Relaxed crystal structures

Cu2VO5 (Pnnm), relaxed in r2SCAN+U:
{"group": "Pnnm", "cell": {"a": 8.137, "b": 9.218, "c": 5.6}, "sites": [["Cu", "4e", 0, 0, 0.2477], ["Cu", "4g", 0.3563, 0.0995, 0], ["V", "4g", 0.2718, 0.7457, 0], ["O", "4g", 0.1213, 0.0736, 0], ["O", "4g", 0.3724, 0.571, 0], ["O", "4g", 0.4067, 0.8939, 0], ["O", "8h", 0.1537, 0.7558, 0.2411]]}

CuB2O4 (I-4), relaxed in r2SCAN+U:
{"group": "I-4", "cell": {"a": 4.209, "c": 6.493}, "sites": [["Cu", "2a", 0, 0, 0], ["B", "2b", 0, 0, 0.5], ["B", "2c", 0, 0.5, 0.25], ["O", "8g", 0.2473, 0.3482, 0.1234]]}

CuAl2O4 (I-42d), relaxed in r2SCAN+U:
{"group": "I-42d", "cell": {"a": 6.92, "c": 6.203}, "sites": [["Cu", "4b", 0, 0, 0.5], ["Al", "8d", 0.1063, 0.25, 0.125], ["O", "16e", 0.2452, 0.4633, 0.1369]]}

CuAl2O4 (I41/amd), relaxed in r2SCAN+U:
{"group": "I4_1/amd", "origin": 2, "cell": {"a": 5.851, "c": 7.637}, "sites": [["Cu", "4a", 0, 0.75, 0.125], ["Al", "8d", 0, 0, 0.5], ["O", "16h", 0, 0.0377, 0.2534]]}

CuB2O4 (R-3), relaxed in r2SCAN+U:
{"group": "R-3", "cell": {"a": 12.038, "c": 8.331}, "sites": [["Cu", "18f", 0.1655, 0.9622, 0.7517], ["B", "18f", 0.2061, 0.9981, 0.4204], ["B", "18f", 0.2002, 0.9862, 0.0827], ["O", "18f", 0.1752, 0.1452, 0.7485], ["O", "18f", 0.344, 0.0005, 0.751], ["O", "18f", 0.1158, 0.893, 0.9654], ["O", "18f", 0.1245, 0.9032, 0.5348]]}

ZnB2O4 (R-3), no spin, relaxed in r2SCAN+U:
{"group": "R-3", "cell": {"a": 12.288, "c": 8.113}, "sites": [["Zn", "18f", 0.1946, 0.9837, 0.7606], ["B", "18f", 0.1997, 1.0025, 0.419], ["B", "18f", 0.1922, 0.9758, 0.0866], ["O", "18f", 0.1874, 0.1383, 0.7464], ["O", "18f", 0.3603, 0.0044, 0.75], ["O", "18f", 0.1071, 0.8866, 0.9586], ["O", "18f", 0.1252, 0.9143, 0.5486]]}

CuBe3O4 (I-42m), relaxed in r2SCAN+U:
{"group": "I-42m", "cell": {"a": 4.098, "c": 7.503}, "sites": [["Cu", "2a", 0, 0, 0], ["Be", "2b", 0, 0, 0.5], ["Be", "4d", 0, 0.5, 0.25], ["O", "8i", 0.281, 0.281, 0.1352]]}

Cu2SiO4 (I-42d), relaxed in r2SCAN+U:
{"group": "I-42d", "cell": {"a": 7.177, "c": 6.077}, "sites": [["Si", "4b", 0, 0, 0.5], ["Cu", "8d", 0.1439, 0.25, 0.125], ["O", "16e", 0.3196, 0.4589, 0.155]]}

CuGa2O4 (I41/amd), relaxed in r2SCAN+U:
{"group": "I4_1/amd", "origin": 2, "cell": {"a": 6.036, "c": 7.85}, "sites": [["Cu", "4a", 0, 0.75, 0.125], ["Ga", "8d", 0, 0, 0.5], ["O", "16h", 0, 0.0335, 0.2494]]}

CuAl2O4 (I-4), relaxed in r2SCAN+U:
{"group": "I-4", "cell": {"a": 4.595, "c": 7.904}, "sites": [["Cu", "2a", 0, 0, 0], ["Al", "2b", 0, 0, 0.5], ["Al", "2c", 0, 0.5, 0.25], ["O", "8g", 0.2324, 0.3071, 0.1141]]}

CuB2O4 (Pc), relaxed in r2SCAN+U:
{"group": "Pn", "cell": {"a": 4.377, "b": 4.411, "c": 5.982, "beta": 90.84}, "sites": [["Cu", "2a", 0.49, 0.2417, 0.12], ["B", "2a", 0.0275, 0.8098, 0.1192], ["B", "2a", 0.5217, 0.6971, 0.87], ["O", "2a", 0.9479, 0.1298, 0.17], ["O", "2a", 0.4528, 0.3735, 0.8188], ["O", "2a", 0.3571, 0.7826, 0.0713], ["O", "2a", 0.8542, 0.7252, 0.9181]]}

CuB2O4 (P-1), relaxed in r2SCAN+U:
{"group": "P-1", "cell": {"a": 5.652, "b": 5.182, "c": 4.36, "alpha": 103.28, "beta": 101.18, "gamma": 64.29}, "sites": [["Cu", "2i", 0.6758, 0.3404, 0.253], ["B", "2i", 0.6962, 0.9282, 0.6213], ["B", "2i", 0.9097, 0.711, 0.1191], ["O", "2i", 0.8194, 0.4692, 0.9866], ["O", "2i", 0.4959, 0.7847, 0.4886], ["O", "2i", 0.757, 0.9598, 0.9589], ["O", "2i", 0.9218, 0.7861, 0.455]]}
